Relaxed structures from a DFT study of these cases:
- an O vacancy near the interface of amorphous Al2O3 on amorphous InGaZn4O7
- an O vacancy with added H near the interface of amorphous Al2O3 on amorphous InGaZn4O7

They can include metastable forms and reference structures, such as a clean host or a free molecule. Learned potentials proposed many of the starting structures, and made any amorphous part.

A periodic cell (Al52Ga11HIn11O154Zn44, charge +3), relaxed in r2SCAN:
273
Lattice="11 0 0 0 11 0 0 0 25.5228" pbc="T T T"
Zn 0.586 1.288 0.209
O 5.763 3.998 0.19
O 8.497 7.638 0.193
Zn 5.034 8.725 0.328
Zn 2.214 6.987 0.422
Zn 10.484 7.86 0.38
O 8.862 4.082 0.466
Al 10.682 4.464 0.518
Ga 6.643 0.46 0.55
In 7.245 5.822 0.556
O 7.036 9.704 0.602
O 3.172 8.872 0.749
Zn 8.784 2.042 1.373
O 3.019 5.584 1.401
O 5.871 7.278 1.354
O 3.953 1.794 1.638
O 10.53 1.485 1.882
O 6.97 1.525 2.094
O 0.959 7.537 2.052
In 7.716 8.31 2.125
In 5.506 3.116 2.254
O 10.937 4.442 2.28
Zn 4.432 6.533 2.41
O 8.063 6.079 2.492
Zn 2.445 8.911 2.62
Zn 1.458 5.664 2.672
Zn 10.796 10.757 2.8
O 9.579 9.198 2.874
O 1.728 10.678 2.877
Ga 3.072 0.922 3.058
Zn 0.393 2.707 3.272
O 4.927 4.863 3.261
Zn 10.767 7.805 3.61
O 3.83 7.937 3.627
O 6.993 9.579 3.579
O 4.476 0.046 3.828
O 2.255 2.431 3.81
In 9.127 4.913 3.811
Zn 6.37 0.692 3.907
O 5.643 2.569 4.348
O 2.136 5.467 4.491
Zn 5.321 8.962 4.451
Ga 8.646 9.961 4.543
O 10.274 0.093 4.731
Zn 5.851 5.708 4.748
O 10.248 3.329 4.779
In 3.496 3.809 4.773
O 10.322 6.279 4.822
O 1.043 8.428 4.943
Zn 2.71 7.342 5.138
O 7.722 0.395 5.344
O 7.697 5.145 5.385
Zn 0.914 10.319 5.457
O 6.222 7.39 5.56
O 8.955 8.489 5.601
Zn 4.279 0.456 5.743
In 0.541 4.805 5.775
Zn 9.455 1.532 5.926
O 4.786 4.668 6.088
Ga 7.932 6.974 6.085
O 2.44 0.22 6.227
In 6.504 3.247 6.246
O 5.166 9.785 6.187
In 10.713 7.868 6.638
O 1.988 3.568 6.668
O 3.283 7.779 6.908
Zn 6.692 10.844 6.947
O 5.398 1.481 6.998
Zn 1.606 1.656 7.117
O 8.218 2.418 7.159
Zn 5.311 8.245 7.336
O 0.61 6.127 7.449
O 0.671 9.523 7.429
Zn 2.727 9.595 7.517
O 10.751 1.495 7.552
O 8.819 7.017 7.743
Zn 4.751 5.157 7.978
O 6.29 4.039 8.257
Zn 2.375 6.778 8.258
O 6.797 9.617 8.431
Zn 9.762 2.87 8.544
O 5.665 6.786 8.534
Zn 4.298 1.174 8.582
Ga 2.065 3.841 8.561
Zn 0.048 10.878 8.668
Zn 7.055 2.36 8.844
O 2.626 2.117 8.907
O 3.878 10.291 8.914
Zn 7.32 5.605 8.971
Zn 10.303 5.713 9.006
O 3.19 5.149 9.132
O 8.849 4.47 9.322
In 8.369 8.55 9.294
O 0.465 3.997 9.415
O 9.563 10.18 9.725
O 2.324 7.782 9.834
O 5.738 1.384 9.938
O 8.627 2.05 10.081
Zn 5.721 10.233 10.092
O 1.198 10.986 10.249
O 10.431 7.181 10.251
Zn 5.536 7.28 10.407
O 7.545 7.042 10.457
In 2.872 9.62 10.714
Ga 8.595 0.392 10.857
In 2.171 1.707 11.002
Ga 8.469 3.679 11.124
Ga 1.074 7.296 11.067
Zn 3.482 5.128 11.246
O 4.786 8.845 11.246
O 6.636 3.922 11.3
O 7.257 10.271 11.294
Ga 5.435 2.493 11.375
Zn 0.458 4.394 11.398
Zn 10.831 10.03 11.448
O 3.733 3.207 11.526
O 3.526 0.327 11.795
O 9.65 4.946 11.826
Zn 9.005 6.94 11.774
O 4.956 6.148 11.946
O 1.719 5.795 12.034
O 1.219 8.835 12.065
O 9.783 0.426 12.243
O 0.74 2.654 12.169
Zn 6.491 5.306 12.749
O 9.425 8.641 12.665
O 8.454 2.648 12.859
Zn 4.745 7.845 12.989
Zn 7.771 9.577 13.026
O 5.659 1.616 13.088
Ga 10.19 2.005 13.163
Al 4.148 0.538 13.403
O 8.022 6.222 13.593
Zn 0.029 8.595 13.714
Zn 9.698 5.29 13.788
O 3.018 7.536 13.877
Zn 4.285 3.289 14
Al 2.009 6.083 14.029
Ga 7.1 2.43 14.08
O 6.352 8.314 14.098
Zn 1.579 2.668 14.164
O 2.68 4.424 14.238
O 0.234 6.665 14.23
O 3.212 1.668 14.271
O 6.155 4.072 14.295
O 4.234 9.982 14.309
O 10.511 3.702 14.362
O 0.212 1.256 14.452
O 7.204 10.644 14.575
Al 7.591 7.31 14.943
Al 2.866 8.929 14.934
O 1.246 9.632 14.864
Al 5.791 9.762 15.223
Al 0.365 0 15.585
O 7.78 1.894 15.721
O 9.057 7.8 15.844
Al 8.136 0.192 15.934
O 9.704 10.406 15.938
Al 5.861 4.758 16.019
O 4.338 5.7 15.984
O 1.832 6.032 16.019
O 4.545 3.25 16.123
Al 10.709 3.738 16.083
Al 2.948 4.42 16.141
Al 0.172 6.702 16.06
O 6.866 6.344 16.215
O 1.444 3.265 16.314
O 5.283 0.164 16.535
O 10.061 5.392 16.52
O 3.191 8.421 16.586
O 6.393 8.927 16.674
O 7.338 4.126 16.956
Al 9.723 8.961 16.966
O 0.845 0.529 17.12
Al 4.766 1.786 17.069
O 0.32 8.185 17.083
O 9.802 2.81 17.212
Al 3.462 6.517 17.349
Al 8.44 5.434 17.386
Al 7.885 2.498 17.494
Al 1.529 2.008 17.594
O 7.726 0.088 17.697
Al 6.378 7.498 17.761
Al 1.918 8.666 17.813
O 3.074 4.72 17.925
Al 6.063 10.281 17.943
O 3.222 1.567 17.952
O 6.106 2.314 18.175
O 4.985 6.594 18.396
O 7.755 6.657 18.509
O 2.399 7.205 18.622
O 9.462 9.459 18.664
O 2.216 10.034 18.853
O 0.965 2.913 19.045
Al 10.1 3.114 19.011
O 9.144 4.624 18.997
O 5.95 8.852 19.046
O 8.724 1.946 19.139
Al 8.918 0.169 19.209
Al 3.309 0.363 19.248
O 5.065 0.153 19.311
Al 2.566 4.222 19.488
Al 5.709 3.085 19.688
O 6.416 4.691 19.973
O 1.152 5.288 20.05
Al 8.141 5.683 19.999
Al 5.171 5.939 20.017
O 3.918 3.071 20.106
Al 9.98 8.524 20.059
O 10.687 0.297 20.243
O 0.708 8.42 20.177
Al 1.99 6.992 20.323
O 9.303 7.014 20.445
Al 1.18 10.153 20.412
Al 4.997 8.651 20.523
O 7.743 10.798 20.535
O 3.581 5.544 20.634
Al 6.089 0.339 20.818
O 2.452 0.421 20.816
O 3.284 8.311 20.986
O 5.9 2.067 21.147
O 5.829 7.164 21.145
O 10.287 3.135 21.15
Al 0.677 4.335 21.394
O 9.542 9.206 21.646
O 5.281 9.981 21.632
Al 10.748 1.381 21.675
Al 4.236 2.598 21.844
O 8.329 5.424 21.832
O 2.24 3.723 22.054
O 1.82 6.598 22.141
Al 9.016 7.165 22.182
Al 8.368 10.423 22.194
Al 9.196 4.067 22.388
O 0.919 10.103 22.386
O 9.242 1.071 22.515
Al 3.294 5.327 22.498
Al 2.334 0.302 22.608
O 3.946 1.132 22.832
O 4.76 4.033 22.831
Al 2.952 8.025 22.755
O 1.055 1.655 22.917
O 10.802 4.778 22.907
O 6.821 0.297 22.977
Al 5.961 7.231 23.007
O 7.647 7.881 22.978
O 4.209 6.8 23.167
O 10.412 7.454 23.259
Al 10.568 9.284 23.332
O 7.808 3.335 23.4
Al 5.069 10.533 23.356
O 3.253 9.778 23.471
Al 7.929 1.544 23.555
Al 0.771 6.304 23.67
Al 1.647 3.26 23.8
Al 6.173 4.189 23.876
O 8.92 9.916 23.894
O 2.241 5.072 24.09
O 6.562 5.86 24.085
O 5.782 8.855 24.065
O 1.893 7.796 24.249
Al 7.682 8.841 24.551
O 3.067 2.778 24.782
Al 2.076 9.534 24.97
O 5.069 0.365 25.092
O 0.374 3.128 25.13
H 8.593 3.682 25.138
O 0.253 9.496 25.077
O 2.164 0.318 25.325
O 8.012 1.399 25.265
O 0.124 6.024 25.403
Al 3.619 1.309 25.477
Zn 3.607 4.451 25.502

A periodic cell (Al52Ga11HIn11O154Zn44, charge +1), relaxed in r2SCAN:
273
Lattice="11 0 0 0 11 0 0 0 25.5228" pbc="T T T"
Al 3.567 1.343 0.008
Zn 0.538 1.304 0.221
Zn 3.398 4.361 0.162
O 8.512 7.646 0.214
O 5.407 4.019 0.3
Zn 5.027 8.66 0.311
Al 10.713 4.563 0.401
Zn 2.217 6.966 0.4
Ga 6.626 0.457 0.523
Zn 10.48 7.895 0.484
O 6.993 9.688 0.571
O 3.169 8.839 0.797
In 7.336 5.78 0.858
O 5.852 7.21 1.373
Zn 8.62 2.177 1.505
O 2.87 5.6 1.522
O 3.924 1.846 1.679
O 10.431 1.52 1.88
O 7.77 3.915 1.987
O 6.841 1.327 2.135
O 0.798 7.608 2.123
In 7.697 8.447 2.138
O 10.764 4.488 2.175
In 5.649 3.141 2.327
Zn 4.373 6.511 2.427
O 8.336 6.507 2.632
Zn 2.353 8.904 2.645
Zn 1.263 5.733 2.667
Zn 10.737 10.845 2.836
O 9.513 9.326 2.949
O 1.668 10.677 2.989
Ga 3.029 0.946 3.053
Zn 0.314 2.744 3.208
O 4.859 4.871 3.333
In 8.909 4.779 3.658
Zn 10.522 7.761 3.663
O 3.754 7.91 3.654
O 6.918 9.583 3.661
O 2.158 2.445 3.794
O 4.379 10.984 3.832
Zn 6.285 0.603 3.885
O 5.493 2.5 4.398
O 1.925 5.472 4.487
Zn 5.238 8.94 4.47
Ga 8.618 10.011 4.605
O 10.181 3.34 4.727
In 3.389 3.852 4.714
O 10.262 0.143 4.801
Zn 5.737 5.741 4.844
O 0.918 8.376 4.941
O 9.942 6.272 4.971
Zn 2.593 7.305 5.131
O 7.555 4.99 5.305
O 7.657 0.429 5.368
Zn 0.945 10.309 5.383
O 6.346 7.377 5.577
Zn 4.285 0.524 5.71
O 8.943 8.603 5.733
In 0.35 4.816 5.775
Zn 9.427 1.565 5.931
Ga 8.121 6.855 5.905
O 4.645 4.658 6.11
O 2.442 0.246 6.199
In 6.446 3.23 6.207
O 5.058 9.76 6.219
O 1.846 3.588 6.654
In 10.711 7.94 6.706
O 3.28 7.734 6.866
Zn 6.637 10.806 6.935
O 5.392 1.458 7.038
Zn 1.551 1.661 7.053
O 8.2 2.455 7.156
Zn 5.388 8.162 7.274
O 0.582 6.15 7.439
O 0.76 9.542 7.445
Zn 2.857 9.605 7.428
O 10.723 1.497 7.581
O 8.797 6.933 7.716
Zn 4.687 5.118 7.995
O 6.245 4.027 8.228
Zn 2.364 6.786 8.238
O 6.763 9.586 8.422
Zn 9.721 2.873 8.543
Ga 1.989 3.845 8.525
O 5.616 6.748 8.546
Zn 4.256 1.198 8.591
Zn 0.062 10.875 8.657
Zn 7.017 2.349 8.807
O 2.579 2.128 8.887
Zn 7.292 5.612 8.886
O 3.868 10.313 8.937
Zn 10.249 5.718 8.968
O 3.123 5.132 9.14
In 8.359 8.515 9.208
O 8.795 4.474 9.33
O 0.403 4.006 9.406
O 9.537 10.157 9.689
O 2.338 7.761 9.836
O 5.714 1.387 9.939
O 8.587 2.048 10.073
Zn 5.7 10.225 10.074
O 10.421 7.172 10.234
O 1.18 10.984 10.261
O 7.533 7.058 10.432
Zn 5.524 7.277 10.404
In 2.855 9.616 10.703
Ga 8.573 0.379 10.824
In 2.164 1.706 10.983
Ga 1.067 7.282 11.043
Ga 8.438 3.682 11.109
Zn 3.471 5.111 11.236
O 4.771 8.839 11.249
O 6.614 3.915 11.326
O 7.211 10.314 11.311
Ga 5.426 2.48 11.384
Zn 0.426 4.402 11.371
Zn 10.801 10.01 11.422
O 3.721 3.19 11.505
Zn 8.984 6.946 11.749
O 3.501 0.32 11.815
O 9.622 4.947 11.822
O 4.944 6.14 11.946
O 1.703 5.787 12.024
O 1.198 8.821 12.04
O 9.773 0.431 12.2
O 0.737 2.67 12.15
O 9.408 8.651 12.639
Zn 6.479 5.307 12.76
O 8.457 2.651 12.868
Zn 4.745 7.842 12.985
Zn 7.752 9.582 13.015
O 5.655 1.621 13.113
Ga 10.192 2 13.134
Al 4.138 0.536 13.416
O 8.015 6.232 13.594
Zn 0.016 8.588 13.685
Zn 9.68 5.279 13.781
O 3.014 7.539 13.863
Zn 4.321 3.273 14.041
Al 2.003 6.083 13.999
Ga 7.119 2.426 14.103
Zn 1.592 2.689 14.127
O 6.351 8.315 14.099
O 2.738 4.445 14.197
O 0.216 6.67 14.199
O 3.216 1.673 14.29
O 6.189 4.077 14.315
O 4.236 9.983 14.326
O 0.233 1.24 14.394
O 10.525 3.71 14.362
O 7.222 10.631 14.592
O 1.242 9.611 14.833
Al 2.866 8.918 14.937
Al 7.595 7.314 14.954
Al 5.796 9.759 15.239
Al 0.379 10.995 15.538
O 7.795 1.887 15.751
O 9.071 7.827 15.827
O 9.724 10.425 15.947
Al 8.137 0.183 15.963
Al 5.896 4.771 16.039
O 4.368 5.722 15.986
O 1.819 6.021 15.955
Al 0.177 6.715 16.03
O 4.596 3.262 16.145
Al 10.754 3.76 16.082
Al 2.966 4.465 16.11
O 1.5 3.264 16.222
O 6.886 6.354 16.233
O 5.336 0.168 16.535
O 10.088 5.407 16.531
O 3.193 8.418 16.59
O 6.362 8.893 16.686
O 0.927 0.518 17.045
O 7.378 4.133 16.964
Al 9.748 8.97 16.961
Al 4.842 1.792 17.092
O 0.339 8.18 17.076
O 9.861 2.826 17.209
Al 3.529 6.519 17.392
Al 1.626 1.995 17.483
Al 7.959 2.526 17.52
Al 8.507 5.394 17.457
O 7.738 0.013 17.713
Al 6.438 7.468 17.792
Al 1.929 8.659 17.833
O 3.286 1.534 17.919
O 3.07 4.76 17.891
Al 6.077 10.249 17.955
O 6.161 2.324 18.218
O 5.045 6.562 18.425
O 7.792 6.603 18.56
O 2.448 7.212 18.637
O 9.488 9.432 18.663
O 1.105 2.949 18.875
O 2.202 10.041 18.859
O 9.185 4.568 19.008
O 8.791 1.9 19.087
Al 10.207 3.069 19.061
O 6.011 8.829 19.072
Al 8.934 0.138 19.232
Al 3.307 0.358 19.249
O 5.065 0.113 19.304
Al 2.502 4.173 19.413
Al 5.719 3.097 19.73
O 3.915 3.119 20.05
Al 10.021 8.493 20.044
O 6.475 4.685 20.06
O 1.192 5.279 20.09
Al 8.232 5.594 20.086
Al 5.228 5.942 20.068
O 0.745 8.406 20.189
O 10.657 0.236 20.291
Al 2.08 6.955 20.35
O 9.381 6.962 20.43
Al 1.179 10.147 20.445
Al 5.055 8.67 20.554
O 7.742 10.827 20.557
O 3.626 5.602 20.66
O 2.444 0.434 20.816
Al 6.08 0.366 20.816
O 10.555 3.024 20.893
O 3.35 8.336 21.002
O 5.816 2.061 21.161
O 5.895 7.184 21.183
Al 0.629 4.304 21.415
O 9.478 9.145 21.633
Al 10.705 1.449 21.67
O 5.306 10.011 21.654
Al 4.083 2.658 21.829
O 2.305 3.687 22.045
O 8.474 5.465 21.955
Al 9.094 7.261 22.148
O 1.913 6.64 22.161
Al 8.395 10.483 22.219
O 0.938 10.069 22.401
O 9.207 1.123 22.541
Al 3.315 5.33 22.521
Al 2.305 0.339 22.621
O 3.911 1.166 22.831
O 4.681 4.065 22.829
Al 3.021 8.05 22.777
O 1.009 1.645 22.941
O 6.836 0.295 23.046
O 0.102 4.7 23.035
Al 6 7.232 23.028
O 7.701 7.756 23.081
O 4.285 6.797 23.217
O 10.481 7.448 23.239
Al 10.613 9.267 23.379
Al 5.06 10.598 23.367
Al 8.253 4.795 23.486
O 3.277 9.816 23.503
Al 7.901 1.601 23.613
O 7.356 3.279 23.566
Al 0.853 6.303 23.647
Al 1.511 3.354 23.758
O 8.946 9.884 23.884
Al 5.83 4.091 24.117
O 2.341 5.124 24.14
O 5.806 8.834 24.057
O 6.747 5.654 24.151
O 1.952 7.836 24.25
Al 7.707 8.819 24.569
O 2.901 2.751 24.798
Al 2.095 9.541 25.004
O 5.031 0.411 25.094
H 9.063 4.758 25.052
O 0.268 9.485 25.103
O 0.304 3.132 25.176
O 8.052 1.403 25.332
O 2.137 0.299 25.442
O 0.253 6.122 25.422

A periodic cell (Al52Ga11HIn11O154Zn44, charge +3), relaxed in r2SCAN:
273
Lattice="11 0 0 0 11 0 0 0 25.5228" pbc="T T T"
Zn 0.511 1.217 0.146
O 5.719 3.959 0.185
O 8.613 7.597 0.187
Zn 5.075 8.716 0.341
Zn 2.338 7.061 0.418
Ga 6.67 0.416 0.56
Al 10.529 4.339 0.593
In 7.325 5.721 0.61
O 7.056 9.648 0.612
O 8.786 4.111 0.831
Zn 10.49 8.423 0.792
O 3.206 8.919 0.755
Zn 8.728 2.208 1.284
O 5.92 7.246 1.324
O 3.072 5.623 1.375
O 3.936 1.791 1.633
O 10.489 1.488 1.849
O 1.017 7.537 2
O 6.949 1.492 2.096
In 7.734 8.274 2.143
In 5.514 3.085 2.223
O 0.062 4.436 2.291
Zn 4.499 6.525 2.403
O 9.752 9.089 2.539
Zn 1.534 5.663 2.645
O 8.028 6.174 2.609
Zn 2.475 8.918 2.645
Zn 10.743 10.797 2.776
Ga 3.078 0.904 3.048
O 1.705 10.663 2.96
Zn 0.426 2.672 3.219
O 4.974 4.845 3.235
Zn 10.772 7.768 3.618
O 3.884 7.935 3.615
O 7.094 9.622 3.58
In 9.165 4.87 3.725
O 4.491 0.011 3.807
O 2.273 2.407 3.826
Zn 6.372 0.71 3.897
O 5.603 2.558 4.358
Zn 5.369 8.97 4.438
O 2.193 5.455 4.476
O 10.218 0.025 4.701
O 10.259 3.274 4.741
In 3.55 3.789 4.746
Zn 5.915 5.701 4.705
Ga 8.589 10.011 4.681
O 10.363 6.212 4.784
O 1.083 8.393 4.911
Zn 2.763 7.311 5.124
O 7.683 0.444 5.419
O 7.745 5.101 5.356
O 9.06 8.4 5.388
Zn 0.95 10.301 5.367
O 6.291 7.392 5.529
Zn 4.286 0.446 5.723
In 0.578 4.768 5.729
Zn 9.47 1.594 5.907
Ga 8.009 6.927 6.003
O 4.818 4.697 6.061
O 2.443 0.208 6.197
In 6.505 3.251 6.248
O 5.195 9.78 6.176
In 10.764 7.851 6.614
O 2.01 3.553 6.659
O 3.306 7.78 6.896
O 5.37 1.489 7.001
Zn 6.647 10.877 7.016
Zn 1.615 1.643 7.095
O 8.222 2.445 7.171
Zn 5.346 8.224 7.309
O 0.636 6.097 7.421
O 0.67 9.536 7.384
O 10.753 1.501 7.523
Zn 2.731 9.595 7.498
O 8.892 7.084 7.662
Zn 4.733 5.158 7.95
Zn 2.388 6.774 8.241
O 6.254 4.021 8.268
O 6.803 9.602 8.445
Zn 9.768 2.878 8.542
Ga 2.051 3.841 8.548
O 5.663 6.774 8.527
Zn 4.282 1.186 8.592
Zn 0.044 10.877 8.642
Zn 7.057 2.362 8.849
O 2.606 2.115 8.906
O 3.877 10.295 8.901
Zn 7.266 5.569 9.017
Zn 10.298 5.719 8.968
O 3.183 5.145 9.122
O 8.835 4.491 9.313
In 8.403 8.532 9.267
O 0.448 3.996 9.401
O 9.555 10.19 9.711
O 2.302 7.794 9.806
O 5.734 1.385 9.937
O 8.634 2.061 10.081
Zn 5.724 10.232 10.1
O 10.414 7.188 10.223
O 1.191 10.989 10.23
O 7.543 7.049 10.439
Zn 5.531 7.292 10.397
In 2.865 9.623 10.696
Ga 8.592 0.398 10.855
In 2.159 1.709 11.001
Ga 1.06 7.3 11.044
Ga 8.467 3.684 11.126
Zn 3.476 5.13 11.239
O 4.776 8.847 11.241
O 6.633 3.931 11.293
O 7.242 10.306 11.318
Ga 5.43 2.497 11.373
Zn 0.45 4.399 11.387
Zn 10.83 10.039 11.436
O 3.726 3.209 11.515
O 3.514 0.326 11.79
O 9.645 4.955 11.824
Zn 8.993 6.944 11.769
O 4.952 6.155 11.936
O 1.709 5.804 12.017
O 1.209 8.835 12.048
O 9.786 0.433 12.235
O 0.73 2.663 12.164
O 9.416 8.646 12.653
Zn 6.479 5.309 12.753
O 8.445 2.652 12.86
Zn 4.736 7.849 12.988
Zn 7.765 9.583 13.033
O 5.649 1.623 13.088
Ga 10.183 2.01 13.163
Al 4.137 0.54 13.399
O 8.012 6.228 13.592
Zn 0.022 8.598 13.702
Zn 9.69 5.296 13.789
O 3.009 7.54 13.878
Zn 4.275 3.289 14.008
Al 1.999 6.089 14.032
Ga 7.091 2.432 14.085
O 6.34 8.317 14.102
Zn 1.568 2.676 14.168
O 2.671 4.43 14.237
O 0.224 6.671 14.229
O 3.198 1.672 14.26
O 6.144 4.077 14.297
O 4.224 9.986 14.312
O 10.501 3.707 14.365
O 0.203 1.26 14.451
O 7.193 10.644 14.585
Al 7.58 7.313 14.947
Al 2.855 8.932 14.938
O 1.234 9.635 14.856
Al 5.777 9.766 15.234
Al 0.357 0.004 15.584
O 7.766 1.897 15.727
O 9.046 7.809 15.844
Al 8.124 0.196 15.943
O 9.695 10.415 15.944
Al 5.85 4.762 16.024
O 4.326 5.703 15.994
O 1.818 6.033 16.019
O 4.532 3.251 16.125
Al 10.697 3.742 16.088
Al 2.935 4.426 16.147
Al 0.16 6.708 16.061
O 6.855 6.346 16.218
O 1.434 3.268 16.319
O 5.27 0.167 16.545
O 10.047 5.397 16.52
O 3.175 8.424 16.592
O 6.369 8.926 16.687
O 7.326 4.128 16.957
Al 9.714 8.967 16.968
O 0.849 0.53 17.116
Al 4.755 1.79 17.079
O 0.311 8.191 17.085
O 9.791 2.812 17.216
Al 8.427 5.436 17.389
Al 3.452 6.519 17.363
Al 7.87 2.503 17.503
Al 1.521 2.011 17.602
O 7.711 0.086 17.704
Al 6.362 7.499 17.775
Al 1.907 8.672 17.826
O 3.059 4.723 17.933
O 3.214 1.576 17.968
Al 6.048 10.281 17.958
O 6.09 2.325 18.187
O 4.972 6.592 18.412
O 7.739 6.655 18.514
O 2.388 7.208 18.631
O 9.454 9.464 18.666
O 2.213 10.04 18.865
Al 10.086 3.113 19.018
O 9.129 4.622 18.996
O 8.712 1.944 19.14
O 0.951 2.918 19.052
O 5.936 8.85 19.063
Al 8.904 0.167 19.217
O 5.062 0.159 19.322
Al 3.306 0.369 19.262
Al 2.55 4.231 19.498
Al 5.684 3.089 19.703
O 6.398 4.692 19.984
Al 8.131 5.681 20.003
Al 5.155 5.941 20.039
O 3.893 3.084 20.134
O 1.14 5.291 20.069
Al 9.974 8.529 20.061
O 0.702 8.424 20.179
O 10.682 0.298 20.253
Al 1.986 6.996 20.337
O 9.297 7.016 20.436
Al 1.179 10.156 20.426
Al 4.988 8.652 20.546
O 7.734 10.798 20.543
O 3.56 5.556 20.654
Al 6.083 0.345 20.841
O 2.452 0.429 20.829
O 3.273 8.314 21.003
O 5.871 2.071 21.159
O 10.263 3.129 21.156
O 5.804 7.161 21.177
Al 0.648 4.326 21.4
O 9.53 9.208 21.648
O 5.26 9.99 21.644
Al 10.726 1.385 21.683
O 8.319 5.43 21.829
Al 4.225 2.611 21.875
O 2.212 3.751 22.104
O 1.81 6.618 22.162
Al 9.01 7.161 22.172
Al 8.359 10.425 22.209
Al 9.158 4.063 22.415
O 0.929 10.089 22.388
O 9.235 1.058 22.534
Al 3.264 5.333 22.525
Al 2.326 0.317 22.619
Al 2.931 8.034 22.773
O 3.931 1.146 22.873
O 1.035 1.654 22.925
O 4.736 4.052 22.863
O 10.774 4.791 22.892
O 6.815 0.296 22.968
Al 5.95 7.21 23.044
O 7.644 7.848 22.991
O 4.179 6.801 23.214
O 7.747 3.316 23.34
O 10.405 7.463 23.25
Al 10.564 9.286 23.328
Al 5.082 10.525 23.375
O 3.254 9.774 23.483
Al 7.914 1.558 23.565
Al 0.741 6.313 23.658
Al 1.588 3.277 23.838
Al 6.183 4.18 23.894
O 8.918 9.888 23.902
O 6.56 5.852 24.137
O 5.789 8.846 24.067
O 2.14 5.109 24.157
O 1.834 7.823 24.287
Al 7.716 8.781 24.563
O 3.025 2.808 24.795
Al 2.107 9.581 24.971
O 5.082 0.357 25.106
O 0.291 3.098 25.129
O 0.275 9.653 25.06
O 2.183 0.348 25.327
O 8.022 1.331 25.258
O 10.807 5.938 25.333
H 9.969 6.456 25.27
Al 3.633 1.337 25.454
Zn 3.632 4.457 25.493
